Relaxed point defects in LaSbS3 (P212121)

Each is one defect in a periodic cell, named by the atoms that it adds and removes. Nearby atoms may have rearranged, and its site needn't be the most stable one. Unless it was free, the lattice is the bulk crystal's, which may come from another functional.

One S vacancy (La16S47Sb16, charge +2), relaxed in r2SCAN:
79
Lattice="7.6778 -8.8288 0 7.6778 8.8288 0 0 0 14.4976" pbc="T T T"
S 12.99 -1.092 0.613
S 5.398 -5.497 0.688
S 5.383 -0.997 0.712
S 5.357 3.372 0.671
S 8.084 -3.217 1.342
S 8.089 1.298 1.316
S 8.15 5.383 1.309
La 3.483 1.128 1.541
La 11.127 1.094 1.536
La 3.449 -3.34 1.57
La 11.045 -3.298 1.551
Sb 7.062 3.499 2.417
Sb 6.944 -4.98 2.557
Sb 6.93 -0.547 2.579
Sb 14.341 -1.129 2.669
S 10.471 -5.56 3.423
S 2.763 -1.184 3.406
S 10.289 -1.136 3.435
S 10.435 3.175 3.479
S 13.066 0.811 3.69
S 5.421 5.782 3.705
S 5.387 -3.476 3.785
S 5.343 1.006 3.774
Sb 8.771 -7.273 4.62
Sb 8.832 6.045 4.648
Sb 8.75 -2.762 4.663
Sb 8.768 1.633 4.735
S 7.616 7.849 5.835
S 7.573 -5.562 5.88
La 4.604 -1.06 5.887
La 12.224 -1.063 5.882
S 7.58 -1.014 5.938
La 4.59 3.323 5.928
La 12.266 3.322 5.935
S 7.577 3.421 5.941
S 10.369 -3.272 6.383
S 2.705 1.169 6.383
S 10.405 5.618 6.413
S 10.351 1.197 6.492
S 6.198 -3.379 7.937
S 13.797 1.029 7.916
S 6.158 1.066 7.945
S 6.156 5.475 7.913
S 11.055 -1.199 8.599
S 3.443 -1.148 8.618
S 3.411 3.284 8.613
S 11.098 3.375 8.628
La 8.126 -5.508 8.786
La 8.096 -1.064 8.807
La 8.128 3.373 8.801
La 8.132 7.772 8.755
Sb 4.611 -3.685 9.818
Sb 4.598 0.648 9.83
Sb 12.234 0.575 9.779
Sb 4.598 5.065 9.795
S 1.146 1.161 10.625
S 8.86 1.201 10.644
S 8.78 -3.234 10.773
S 8.827 5.716 10.766
S 13.82 -1.043 10.946
S 6.182 -0.959 11.025
S 6.188 3.475 11.017
S 6.204 -5.362 11.052
Sb 10.415 -1.693 11.945
Sb 10.467 2.799 11.871
Sb 2.704 -1.497 12.049
Sb 2.71 2.803 12.086
La 6.837 -7.728 12.795
La 6.971 1.11 12.999
La 6.939 5.508 13.102
S 11.545 -3.513 13.196
La 6.913 -3.352 13.168
S 3.911 -3.301 13.229
S 3.997 1.048 13.198
S 11.597 1.051 13.173
S 8.817 3.265 13.559
S 8.811 -1.144 13.687
S 1.034 -0.997 13.787
S 8.773 -5.881 13.916

One S vacancy (La16S47Sb16, charge -2), relaxed in r2SCAN:
79
Lattice="7.6778 -8.8288 0 7.6778 8.8288 0 0 0 14.4976" pbc="T T T"
S 5.249 -5.248 0.646
S 5.23 3.259 0.625
S 5.225 -0.982 0.709
S 12.735 -0.951 1.027
La 10.872 1.226 1.197
S 7.96 -7.518 1.343
S 7.873 5.586 1.339
La 3.159 -3.274 1.351
La 10.952 -3.23 1.359
S 7.958 1.062 1.429
S 7.924 -3.075 1.468
La 3.258 1.16 1.504
Sb 6.718 3.754 2.522
Sb 6.742 -4.94 2.58
Sb 6.746 -0.67 2.625
Sb 14.403 -0.401 2.669
S 2.499 -1.2 3.337
S 10.203 -1.236 3.504
S 10.239 3.239 3.451
S 10.207 -5.657 3.572
S 5.102 5.24 3.714
S 5.087 -3.434 3.796
S 5.151 1.071 3.808
S 12.782 1.17 3.795
Sb 8.574 5.893 4.537
Sb 8.664 1.683 4.645
Sb 8.605 -7.194 4.72
Sb 8.662 -2.841 4.705
La 4.463 -1.106 5.635
S 7.226 7.566 5.729
La 11.998 -1.017 5.849
La 4.491 3.286 5.946
La 12.221 3.322 5.92
S 7.461 3.44 5.892
S 7.447 -1.112 5.971
S 7.518 -5.473 6.064
S 10.135 5.694 6.397
S 10.27 -3.273 6.465
S 2.478 0.948 6.486
S 10.177 1.297 6.532
S 13.733 1.022 7.792
S 6.247 1.036 7.974
S 6.093 5.166 8.037
S 6.345 -3.511 8.088
La 8.306 7.494 8.334
S 3.662 -1.267 8.529
S 11.101 -1.246 8.58
S 11.133 3.567 8.619
S 3.347 3.101 8.667
La 8.218 -1.175 8.796
La 8.192 3.257 8.776
La 8.078 -5.793 9.049
Sb 4.597 -3.428 9.779
Sb 12.759 0.034 9.823
Sb 4.717 0.651 9.852
Sb 4.574 4.716 10.082
S 0.704 0.527 10.382
S 8.731 5.653 10.528
S 9.04 1.035 10.657
S 8.959 -3.16 10.921
S 6.318 -0.933 11.093
S 6.299 3.098 11.062
Sb 11.285 2.209 11.229
S 6.313 -5.343 11.309
Sb 10.243 -5.731 11.884
Sb 2.685 -1.29 11.911
Sb 10.765 -1.484 11.994
La 7.47 -7.382 12.988
La 7.382 5.084 13.05
S 3.922 -3.095 13.095
S 12.197 0.797 13.095
S 3.671 1.065 13.057
La 6.923 -3.172 13.208
S 12.166 -3.069 13.184
La 7.164 1.072 13.161
S 8.685 7.613 13.647
S 9.184 2.983 13.768
S 9.247 -1.086 13.876
S 9.203 -5.098 14.002

One La vacancy (La15S48Sb16, charge -3), relaxed in r2SCAN:
79
Lattice="7.6778 -8.8288 0 7.6778 8.8288 0 0 0 14.4976" pbc="T T T"
S 5.559 3.543 0.555
S 5.188 -5.357 0.676
S 5.509 -1.157 0.662
S 12.935 -1.101 0.701
S 7.918 -7.531 1.227
S 8.221 5.644 1.33
S 8.135 -3.578 1.371
La 10.944 1.068 1.45
S 8.034 1.162 1.411
La 11.098 -3.491 1.53
La 3.503 -3.089 1.708
Sb 6.934 -5.43 2.385
Sb 14.496 -0.519 2.52
Sb 7.011 3.875 2.513
Sb 6.823 -0.59 2.656
S 10.3 -1.336 3.406
S 10.344 3.223 3.453
S 10.35 -5.492 3.643
S 2.561 -1.129 3.644
S 12.839 0.954 3.714
S 5.325 5.365 3.764
S 5.301 0.929 3.9
S 5.258 -3.297 4.001
Sb 8.8 -7.171 4.615
Sb 8.658 -2.918 4.66
Sb 8.726 1.589 4.677
Sb 8.683 6.091 4.689
La 12.128 -1.149 5.78
La 12.206 3.418 5.834
S 7.493 -5.489 5.918
La 4.552 -1.132 5.853
S 7.571 -1.068 5.949
La 4.554 3.26 5.869
S 7.518 3.284 5.926
S 7.387 7.819 5.862
S 10.355 1.191 6.43
S 10.264 -3.279 6.474
S 2.54 1.132 6.516
S 10.1 5.634 6.626
S 6.191 5.41 7.909
S 6.208 -3.361 7.982
S 6.268 1.083 8
S 13.917 1.052 7.957
S 11.152 -1.156 8.564
S 3.549 -1.109 8.634
S 3.48 3.255 8.608
S 11.183 3.287 8.597
La 8.273 7.708 8.622
La 8.188 -5.489 8.718
La 8.187 -1.076 8.746
La 8.226 3.408 8.752
Sb 4.63 -3.768 9.849
Sb 12.363 0.572 9.793
Sb 4.68 5.011 9.821
Sb 4.725 0.649 9.859
S 1.192 1.173 10.578
S 8.899 5.633 10.635
S 8.832 -3.182 10.695
S 8.851 1.222 10.69
S 13.953 -1.026 10.911
S 6.242 -5.336 11.03
S 6.266 3.434 11.015
S 6.274 -0.955 11.068
Sb 10.453 -1.662 11.919
Sb 2.839 2.672 11.892
Sb 10.462 2.757 11.885
Sb 2.797 -1.434 11.991
La 6.948 -7.697 12.898
S 11.654 -3.407 13.143
S 11.67 1.015 13.14
La 6.998 5.458 13.123
La 6.917 -3.302 13.203
La 6.872 1.063 13.233
S 3.889 -3.225 13.252
S 3.901 0.962 13.264
S 8.799 -5.583 13.49
S 1.017 -1.071 13.582
S 8.895 -1.184 13.731
S 8.887 3.156 13.668

One Sb vacancy (La16S48Sb15, charge -3), relaxed in r2SCAN:
79
Lattice="7.6778 -8.8288 0 7.6778 8.8288 0 0 0 14.4976" pbc="T T T"
S 5.252 -5.5 0.696
S 13.037 -0.974 0.702
S 5.324 3.464 0.662
S 5.18 -0.986 0.789
S 7.891 -3.201 1.32
S 8.025 -7.579 1.403
S 7.959 1.083 1.375
S 8.042 5.564 1.373
La 3.332 -3.319 1.515
La 10.905 -3.243 1.523
La 10.954 1.041 1.491
La 3.282 1.241 1.577
Sb 6.871 -5.141 2.541
Sb 6.828 -0.723 2.576
Sb 14.512 -0.497 2.622
Sb 6.781 3.867 2.58
S 10.192 -5.442 3.195
S 10.208 -1.088 3.307
S 2.511 -1.254 3.456
S 10.231 3.175 3.522
S 5.179 -3.49 3.783
S 5.134 1.029 3.842
S 12.898 1.084 3.751
S 5.18 5.468 3.774
Sb 8.562 1.662 4.69
Sb 8.545 6.02 4.679
Sb 8.24 -3.243 4.865
La 11.989 -1.09 5.604
La 4.128 3.182 5.586
S 7.4 -5.411 5.761
La 4.246 -0.941 5.841
S 7.317 7.774 5.811
S 7.299 3.362 5.936
La 12.217 3.366 5.904
S 7.223 -1.279 5.96
S 10.047 -3.286 6.53
S 10.14 1.181 6.502
S 10.085 5.663 6.549
S 2.439 1.144 6.667
S 14.006 1.129 7.892
S 6.359 -3.513 8.145
S 6.412 0.964 8.063
S 6.484 5.548 8.093
La 8.45 -5.587 8.465
S 11.309 -1.189 8.494
La 8.402 7.827 8.521
La 8.279 -1.213 8.643
S 3.747 3.323 8.551
S 11.191 3.317 8.631
S 3.677 -1.32 8.681
La 8.225 3.318 8.712
Sb 12.488 0.596 9.748
Sb 4.805 0.523 9.841
Sb 4.847 5.094 9.819
Sb 4.786 -3.885 9.949
S 8.981 -3.259 10.678
S 1.348 1.236 10.683
S 8.945 1.205 10.726
S 8.948 5.693 10.736
S 14.117 -0.878 10.946
S 6.404 -5.508 11.087
S 6.404 -1.002 11.085
S 6.388 3.444 11.101
Sb 2.859 -1.608 11.937
Sb 10.558 -1.612 11.863
Sb 10.554 2.726 11.92
Sb 2.907 2.817 11.89
La 7.061 -3.351 13.04
La 7.048 -7.703 13.098
S 11.745 0.964 13.13
La 7.038 1.114 13.105
La 7.059 5.514 13.134
S 4.068 -3.341 13.204
S 11.768 -3.285 13.167
S 4.065 1.094 13.205
S 9.012 -5.55 13.715
S 8.985 -1.17 13.679
S 1.288 -1.136 13.743
S 9.028 3.205 13.771

One Sb vacancy (La16S48Sb15, charge -2, atomic moments summing to 0.6 μB), loosely relaxed in r2SCAN:
79
Lattice="7.6778 -8.8288 0 7.6778 8.8288 0 0 0 14.4976" pbc="T T T"
S 5.264 -5.491 0.701
S 13.051 -0.966 0.697
S 5.333 3.456 0.652
S 5.218 -0.979 0.777
S 7.906 -3.208 1.334
S 8.044 -7.578 1.415
S 7.985 1.064 1.394
S 8.055 5.583 1.363
La 3.346 -3.308 1.527
La 10.921 -3.246 1.498
La 10.971 1.044 1.51
La 3.31 1.233 1.616
Sb 6.881 -5.161 2.55
Sb 6.878 -0.777 2.569
Sb 14.531 -0.511 2.622
Sb 6.802 3.878 2.56
S 10.22 -5.434 3.213
S 10.228 -1.103 3.31
S 2.548 -1.243 3.499
S 10.247 3.181 3.525
S 5.205 5.495 3.744
S 5.198 -3.486 3.808
S 12.918 1.08 3.757
S 5.141 1.007 3.89
Sb 8.575 1.661 4.669
Sb 8.577 6.013 4.695
Sb 8.315 -3.261 4.865
La 4.21 3.24 5.542
La 12.009 -1.077 5.632
S 7.442 -5.423 5.793
La 4.368 -1.055 5.84
S 7.363 7.779 5.84
S 7.303 -1.276 5.937
S 7.311 3.379 5.9
La 12.234 3.353 5.917
S 10.109 -3.267 6.536
S 10.123 1.205 6.515
S 10.103 5.634 6.577
S 2.395 1.168 6.708
S 13.992 1.122 7.91
S 6.415 0.979 8.031
S 6.28 -3.433 8.092
S 6.401 5.488 8.054
La 8.336 -5.538 8.531
S 11.293 -1.165 8.51
S 3.644 3.147 8.477
La 8.292 -1.184 8.644
La 8.27 3.319 8.646
S 11.208 3.293 8.64
La 8.339 7.79 8.575
S 3.632 -1.166 8.667
Sb 12.46 0.596 9.769
Sb 4.81 4.926 9.79
Sb 4.757 -3.858 9.935
Sb 4.846 0.604 9.858
S 8.966 -3.24 10.671
S 1.277 1.234 10.713
S 8.916 1.214 10.725
S 8.943 5.685 10.713
S 6.375 -5.453 11.049
S 14.066 -0.918 10.96
S 6.39 3.425 11.033
S 6.392 -0.992 11.079
Sb 2.844 -1.59 11.929
Sb 10.543 -1.587 11.853
Sb 10.521 2.731 11.915
Sb 2.862 2.799 11.897
La 7.045 -3.329 13.04
La 7.015 -7.711 13.125
S 11.775 -3.282 13.114
S 11.72 0.976 13.141
La 7.058 5.524 13.117
S 4.05 -3.325 13.201
S 4.033 1.088 13.218
La 7.017 1.087 13.155
S 8.98 -5.53 13.709
S 8.986 -1.184 13.689
S 1.261 -1.133 13.729
S 8.98 3.212 13.748

One interstitial S atom (La16S49Sb16, charge -2), relaxed in r2SCAN:
81
Lattice="7.6778 -8.8288 0 7.6778 8.8288 0 0 0 14.4976" pbc="T T T"
S 13.107 -0.852 0.509
S 5.46 -5.335 0.656
S 5.385 -1.125 0.669
S 5.124 3.525 0.821
S 8.158 5.417 1.247
S 8.073 -7.461 1.269
La 3.334 1.051 1.279
S 7.889 1.379 1.26
La 11.003 1.31 1.352
S 8.214 -3.406 1.476
La 11.11 -2.929 1.558
La 3.495 -3.303 1.694
Sb 7.17 -5.408 2.428
Sb 6.971 3.595 2.382
Sb 14.481 -0.733 2.525
Sb 6.92 -0.624 2.552
S 10.165 -0.683 3.082
S 10.345 3.308 3.356
S 2.531 2.622 3.451
S 5.572 6.059 3.49
S 2.539 -1.21 3.588
S 5.204 0.827 3.699
S 12.984 0.982 3.686
S 5.297 -3.251 3.992
S 10.764 -3.511 4.508
Sb 0.989 1.082 4.67
Sb 8.509 1.379 4.716
Sb 8.579 5.926 4.715
Sb 8.373 -3.357 5.182
La 11.877 -1.097 5.483
La 4.377 3.023 5.689
La 12.185 3.391 5.679
S 7.557 -0.807 5.797
S 7.284 3.252 5.838
S 7.536 -5.752 5.905
La 4.577 -1.219 5.899
S 7.314 7.672 5.931
S 10.186 1.312 6.461
S 2.513 0.911 6.557
S 10.087 5.511 6.602
S 9.514 -3.188 7.329
S 6.223 -3.295 7.905
S 6.302 1.01 8
S 6.442 5.458 8.034
S 14.135 1.12 8.059
S 11.346 -1.087 8.495
S 3.64 3.163 8.506
La 8.347 3.322 8.529
S 11.333 3.255 8.536
S 3.58 -1.163 8.694
La 8.298 -1.033 8.721
La 8.303 7.768 8.685
La 8.267 -5.422 8.757
Sb 4.73 -3.767 9.796
Sb 12.496 0.618 9.787
Sb 4.818 4.941 9.76
Sb 4.771 0.63 9.854
S 9.042 1.252 10.576
S 1.362 1.283 10.701
S 9.014 5.72 10.771
S 8.977 -3.143 10.851
S 6.384 -1.017 11.038
S 14.103 -0.951 11.039
S 6.466 3.479 10.988
S 6.398 -5.249 11.056
Sb 2.971 2.916 11.841
Sb 10.616 2.912 11.805
Sb 10.618 -1.585 11.915
Sb 2.948 -1.6 11.994
La 7.165 1.125 12.877
La 7.103 -7.608 13.011
S 11.82 1.203 13.045
La 7.111 5.619 13.036
S 11.82 -3.324 13.143
S 4.232 1.187 13.071
S 4.054 -3.407 13.233
La 7.091 -3.263 13.232
S 9.092 -5.512 13.626
S 9.013 3.243 13.583
S 9.078 -1.051 13.781
S 1.4 -1.007 13.817

One interstitial S atom (La16S49Sb16, charge -1, atomic moments summing to 0.6 μB), relaxed in r2SCAN:
81
Lattice="7.6778 -8.8288 0 7.6778 8.8288 0 0 0 14.4976" pbc="T T T"
S 13.108 -0.676 0.556
S 5.373 -5.31 0.688
S 5.301 -1.111 0.788
S 4.925 3.514 0.919
S 8.065 5.366 1.215
S 8.075 -7.385 1.314
La 10.925 1.339 1.268
S 7.793 1.38 1.261
S 8.166 -3.329 1.433
La 11.084 -2.79 1.422
La 3.331 1.062 1.461
La 3.396 -3.244 1.591
Sb 6.845 3.594 2.358
Sb 7.029 -5.209 2.497
Sb 6.879 -0.615 2.637
Sb 14.499 -0.407 2.558
S 10.134 -0.629 3.092
S 10.238 3.277 3.445
S 5.552 6.144 3.444
S 2.498 -1.209 3.547
S 12.899 1.141 3.697
S 2.48 2.687 3.685
S 5.195 0.858 3.832
S 5.262 -3.359 3.914
S 11.21 -3.489 4.287
Sb 8.627 1.615 4.577
Sb 8.493 5.924 4.694
Sb 8.594 -7.651 4.788
Sb 8.48 -3.356 5.035
La 11.883 -1.048 5.483
S 7.517 -1.133 5.759
S 7.325 3.387 5.795
La 12.16 3.378 5.8
S 7.435 -5.661 5.931
La 4.54 -1.26 5.865
La 4.401 3.055 5.902
S 7.227 7.611 5.945
S 10.109 1.282 6.475
S 10.057 5.55 6.573
S 2.419 0.877 6.676
S 9.749 -3.357 7.118
S 6.273 -3.355 7.948
S 6.336 0.983 7.902
S 14.135 1.11 8.026
S 6.377 5.364 8.04
S 11.375 -1.118 8.458
La 8.359 3.307 8.515
La 8.371 -1.144 8.592
S 11.32 3.275 8.574
La 8.337 7.727 8.624
S 3.634 -1.222 8.671
S 3.635 3.087 8.665
La 8.303 -5.463 8.756
Sb 4.775 -3.771 9.843
Sb 4.846 0.56 9.812
Sb 12.528 0.582 9.769
Sb 4.833 4.905 9.838
S 9.052 1.205 10.546
S 1.378 1.238 10.736
S 9.068 5.697 10.712
S 9.037 -3.167 10.786
S 6.47 -1.071 10.98
S 14.137 -0.964 11.005
S 6.501 3.42 11.017
S 6.429 -5.298 11.076
Sb 10.615 2.836 11.76
Sb 10.652 -1.566 11.876
Sb 2.979 2.798 11.901
Sb 2.955 -1.548 11.984
La 7.177 1.08 12.847
La 7.112 -7.632 13.038
S 11.841 1.152 13.011
La 7.201 5.607 12.961
S 11.907 -3.251 13.133
S 4.088 -3.339 13.204
La 7.118 -3.28 13.176
S 4.226 1.077 13.163
S 9.065 3.187 13.595
S 9.093 -5.51 13.663
S 1.389 -1.059 13.819
S 9.136 -1.064 13.781

One interstitial La atom (La17S48Sb16, charge +3), relaxed in r2SCAN:
81
Lattice="7.6778 -8.8288 0 7.6778 8.8288 0 0 0 14.4976" pbc="T T T"
S 13.459 -0.289 0.693
S 5.153 -0.871 0.777
S 12.472 3.229 0.763
S 7.144 -3.305 0.971
S 5.077 3.383 0.956
La 9.731 -3.866 1.095
S 8.248 -7.041 1.263
S 7.912 1.195 1.334
La 3.176 -3.189 1.354
S 7.877 5.27 1.387
La 10.903 1.012 1.631
La 3.375 1.061 1.707
La 12.895 -2.633 1.917
Sb 6.37 -5.033 2.526
Sb 6.709 -0.663 2.632
Sb 6.971 3.24 2.555
Sb 14.925 0.068 2.754
S 10.4 -1.601 2.887
S 2.511 -1.154 3.42
S 10.21 3.083 3.59
S 10.469 -5.516 3.673
S 4.969 -3.365 3.764
S 5.287 0.968 3.927
S 12.907 1.012 3.919
S 5.588 5.407 4.456
Sb 8.629 -3.107 4.664
Sb 8.616 5.899 4.722
Sb 8.848 -7.045 4.766
Sb 8.71 1.507 4.857
S 7.393 -1.289 5.737
S 7.452 -5.313 5.802
La 4.432 -1.162 5.84
La 12.088 3.304 5.941
S 7.615 7.806 5.889
La 12.401 -1.191 6.02
La 4.685 3.329 6.143
S 7.665 3.341 6.081
S 10.16 -3.184 6.512
S 10.23 5.602 6.529
S 10.286 0.881 6.581
S 2.536 1.254 6.669
S 6.099 -3.488 7.831
S 13.929 1.022 7.851
S 6.223 1.062 7.87
S 6.222 5.508 8.043
La 8.344 -1.177 8.467
S 3.566 -1.241 8.625
S 11.047 3.198 8.633
La 8.233 -5.451 8.676
S 11.28 -1.236 8.729
S 3.508 3.5 8.74
La 8.321 7.714 8.686
La 8.074 3.34 8.973
Sb 4.574 -3.809 9.717
Sb 4.74 0.582 9.745
Sb 12.201 -3.399 9.846
Sb 12.505 0.742 9.81
S 8.947 -3.231 10.348
S 1.333 1.228 10.638
S 8.995 5.59 10.633
S 8.961 1.123 10.757
S 6.227 -5.623 10.875
S 6.386 -0.899 10.866
S 14.076 -0.87 11.013
S 6.238 3.295 11.226
Sb 3.018 2.728 11.712
Sb 10.49 2.729 11.901
Sb 2.919 -1.363 12.069
Sb 10.683 -1.299 12.229
La 7 -3.3 12.452
La 7.17 5.43 12.831
La 7.125 -7.657 13.036
La 6.987 1.117 12.987
S 4.129 -3.183 13.126
S 11.646 0.894 13.19
S 3.964 0.987 13.215
S 8.908 -5.35 13.301
S 11.848 -2.986 13.641
S 8.988 3.258 13.718
S 8.808 -1.321 13.77
S 1.272 -1.225 13.854

One interstitial Sb atom (La16S48Sb17, charge +5), relaxed in r2SCAN:
81
Lattice="7.6778 -8.8288 0 7.6778 8.8288 0 0 0 14.4976" pbc="T T T"
S 12.604 -1.631 0.091
S 4.948 3.542 0.576
S 5.049 -5.571 0.698
S 5.184 -0.938 0.692
La 10.448 1.323 0.908
La 10.509 -3.355 1.317
La 3.298 -3.231 1.275
La 3.184 1.142 1.312
S 7.924 5.46 1.294
S 7.892 -7.904 1.358
S 7.666 -3.27 1.384
S 7.585 1.568 1.42
Sb 6.488 3.686 2.415
Sb 6.504 -5.054 2.568
Sb 6.641 -0.509 2.611
Sb 7.81 7.69 2.665
Sb 12.491 -0.641 2.87
S 10.032 -0.717 2.956
S 2.502 -1.097 3.158
S 10.343 -5.634 3.516
S 10.305 2.951 3.513
S 4.983 -3.42 3.762
S 12.456 -2.917 3.818
S 5.022 0.865 3.885
Sb 8.702 -7.147 4.645
S 13.118 0.853 4.641
Sb 8.734 1.4 4.638
Sb 8.678 -3.179 4.853
Sb 8.596 5.371 4.903
S 7.429 -1.302 5.746
S 7.49 -5.27 5.817
S 7.406 3.37 5.822
S 7.548 7.371 5.843
La 12.088 3.208 5.929
La 4.538 -1.224 5.977
La 4.435 3.203 6.019
La 12.392 -1.23 6.45
S 2.435 1.147 6.566
S 10.005 1.049 6.686
S 10.2 5.392 6.707
S 10.157 -3.263 6.789
S 6.266 1.038 7.8
S 6.239 -3.324 7.903
S 14.169 1.025 7.889
S 6.217 5.466 8.03
La 8.31 -1.06 8.536
S 3.572 -1.13 8.65
La 8.331 3.339 8.648
La 8.367 7.684 8.631
La 8.351 -5.356 8.704
S 11.319 3.119 8.702
S 3.573 3.207 8.734
S 11.264 -0.981 9.002
Sb 4.797 -3.803 9.815
Sb 4.813 0.661 9.771
Sb 12.719 0.842 9.861
Sb 4.723 5.007 9.943
S 9.029 -3.078 10.725
S 8.918 1.313 10.738
S 9.042 5.547 10.662
S 1.334 1.381 10.761
S 6.43 -0.942 10.926
S 6.465 -5.304 10.988
S 14.247 -0.922 11.023
S 6.395 3.434 11.013
Sb 10.325 -1.099 11.809
Sb 10.565 2.979 11.815
Sb 2.935 -1.585 11.863
Sb 2.889 2.867 11.964
S 11.828 1.111 12.927
La 7.114 5.615 12.891
La 7.167 -7.688 13.039
La 7.109 -3.189 12.97
S 4.036 0.998 13.045
La 6.919 1.183 12.978
S 4.181 -3.329 13.058
S 11.773 -2.844 13.116
S 1.413 -1.21 13.744
S 9.041 3.301 13.719
S 9.079 -5.454 13.869
S 8.886 -0.924 13.87

One interstitial Sb atom (La16S48Sb17, charge +3), loosely relaxed in r2SCAN:
81
Lattice="7.6778 -8.8288 0 7.6778 8.8288 0 0 0 14.4976" pbc="T T T"
S 5.439 3.218 0.33
S 5.226 -0.937 0.677
S 5.031 -5.443 0.785
La 10.596 -3.362 0.976
S 12.633 -1.104 1.122
S 8.048 -7.678 1.246
La 3.172 -3.201 1.222
S 7.711 -3.266 1.311
S 7.858 5.733 1.26
La 3.344 1.178 1.407
S 7.982 1.056 1.474
La 10.88 1.205 1.518
Sb 6.79 3.678 2.29
Sb 6.54 -4.964 2.619
Sb 6.706 -0.722 2.604
Sb 7.746 8.029 2.619
S 10.012 -1.331 3.132
S 2.454 -1.069 3.152
S 4.783 4.773 3.286
S 10.006 -5.775 3.519
Sb 12.45 -1.453 3.469
S 10.096 3.26 3.621
S 4.958 -3.342 3.783
S 5.149 0.953 3.846
S 12.638 1.106 4.148
Sb 8.437 -7.231 4.726
Sb 8.63 -3.035 4.762
Sb 8.566 1.632 4.762
Sb 8.497 5.517 4.848
La 4.252 3.149 5.766
S 7.406 7.495 5.844
S 7.486 -1.204 5.887
La 4.553 -1.145 5.922
La 12.062 3.312 5.903
S 7.275 3.515 5.878
S 7.418 -5.354 5.965
S 10.415 -3.152 6.395
La 12.357 -0.85 6.535
S 2.32 1.005 6.526
S 10.118 5.536 6.645
S 9.924 1.308 6.78
S 6.297 1.071 7.848
S 6.292 -3.305 7.99
S 14.038 1.075 8.01
S 6.257 5.611 8.039
S 3.626 -1.113 8.625
S 3.545 3.23 8.558
La 8.384 7.728 8.593
La 8.244 -0.995 8.716
S 11.303 3.24 8.721
La 8.347 3.397 8.705
La 8.291 -5.39 8.783
S 11.156 -0.994 8.972
Sb 4.806 0.727 9.766
Sb 4.738 4.963 9.847
Sb 4.785 -3.766 9.859
Sb 12.581 0.752 9.97
S 9.072 5.601 10.61
S 9.015 -3.123 10.658
S 1.365 1.309 10.704
S 8.981 1.296 10.884
S 6.394 3.364 10.926
S 6.4 -0.852 11.026
S 14.198 -0.907 11.008
S 6.407 -5.391 11.051
Sb 2.961 -1.517 11.84
Sb 2.965 2.838 11.889
Sb 10.6 -1.424 11.952
Sb 10.672 2.728 12.04
La 7.094 -3.218 12.908
La 7.209 5.456 12.852
La 7.222 -7.675 12.973
S 11.972 -3.156 13.034
S 4.169 -3.254 13.061
S 4.044 0.983 13.064
La 7.026 1.115 13.214
S 11.887 0.903 13.257
S 9.116 -5.42 13.741
S 1.373 -1.214 13.662
S 9.045 -1.246 13.839
S 9.153 3.271 13.91

One interstitial Sb atom (La16S48Sb17, charge +4, atomic moments summing to 0.5 μB), relaxed in r2SCAN:
81
Lattice="7.6778 -8.8288 0 7.6778 8.8288 0 0 0 14.4976" pbc="T T T"
S 12.652 -1.664 0.103
S 4.959 3.485 0.568
S 5.03 -5.546 0.734
S 5.162 -1.049 0.673
La 10.442 1.271 0.953
S 7.954 5.137 1.332
S 7.972 -7.472 1.373
La 10.577 -3.367 1.362
La 3.246 -3.276 1.377
S 7.72 -3.338 1.384
La 3.24 1.136 1.359
S 7.561 1.39 1.416
Sb 7.794 7.808 2.081
Sb 6.514 3.497 2.417
Sb 6.522 -5.086 2.577
Sb 6.599 -0.695 2.628
Sb 12.595 -0.571 2.881
S 10.082 -0.749 3.02
S 2.339 -1.067 3.124
S 10.308 2.966 3.481
S 10.391 -5.616 3.553
S 4.986 -3.312 3.794
S 12.584 -2.86 3.815
S 5.015 0.777 3.862
Sb 8.715 -7.175 4.643
Sb 8.716 1.454 4.646
S 13.121 0.948 4.661
Sb 8.528 5.536 4.831
Sb 8.664 -3.171 4.86
S 7.496 -5.269 5.837
S 7.447 -1.274 5.77
S 7.408 3.428 5.804
La 12.065 3.305 5.9
S 7.536 7.492 5.853
La 4.545 -1.195 6.019
La 4.459 3.24 6.014
La 12.387 -1.189 6.408
S 2.471 1.161 6.563
S 10.157 5.472 6.647
S 9.993 1.131 6.699
S 10.17 -3.239 6.767
S 6.242 1.041 7.811
S 6.24 -3.287 7.928
S 14.166 1.038 7.937
S 6.227 5.463 8.018
La 8.317 -1.032 8.548
La 8.357 3.329 8.608
La 8.342 7.68 8.633
La 8.327 -5.342 8.714
S 3.544 -1.138 8.696
S 3.563 3.237 8.721
S 11.315 3.194 8.669
S 11.278 -1.023 8.97
Sb 4.776 -3.767 9.825
Sb 4.786 0.672 9.788
Sb 12.711 0.787 9.893
Sb 4.756 4.998 9.942
S 9.002 -3.034 10.731
S 8.937 1.215 10.689
S 8.984 5.542 10.696
S 1.343 1.41 10.758
S 6.381 -0.957 10.927
S 6.449 -5.287 11.008
S 14.245 -0.889 11.045
S 6.416 3.392 10.991
Sb 10.354 -1.14 11.803
Sb 10.592 2.895 11.816
Sb 2.873 -1.651 11.9
Sb 2.931 2.881 11.941
La 7.057 -3.171 13
La 6.915 1.127 12.96
S 11.874 1.107 12.987
La 7.101 5.502 12.999
La 7.206 -7.605 13.056
S 4.089 -3.409 13.099
S 11.802 -2.89 13.148
S 4 0.988 13.068
S 9.019 3.163 13.669
S 9.104 -5.317 13.771
S 1.315 -1.233 13.824
S 8.91 -0.957 13.849
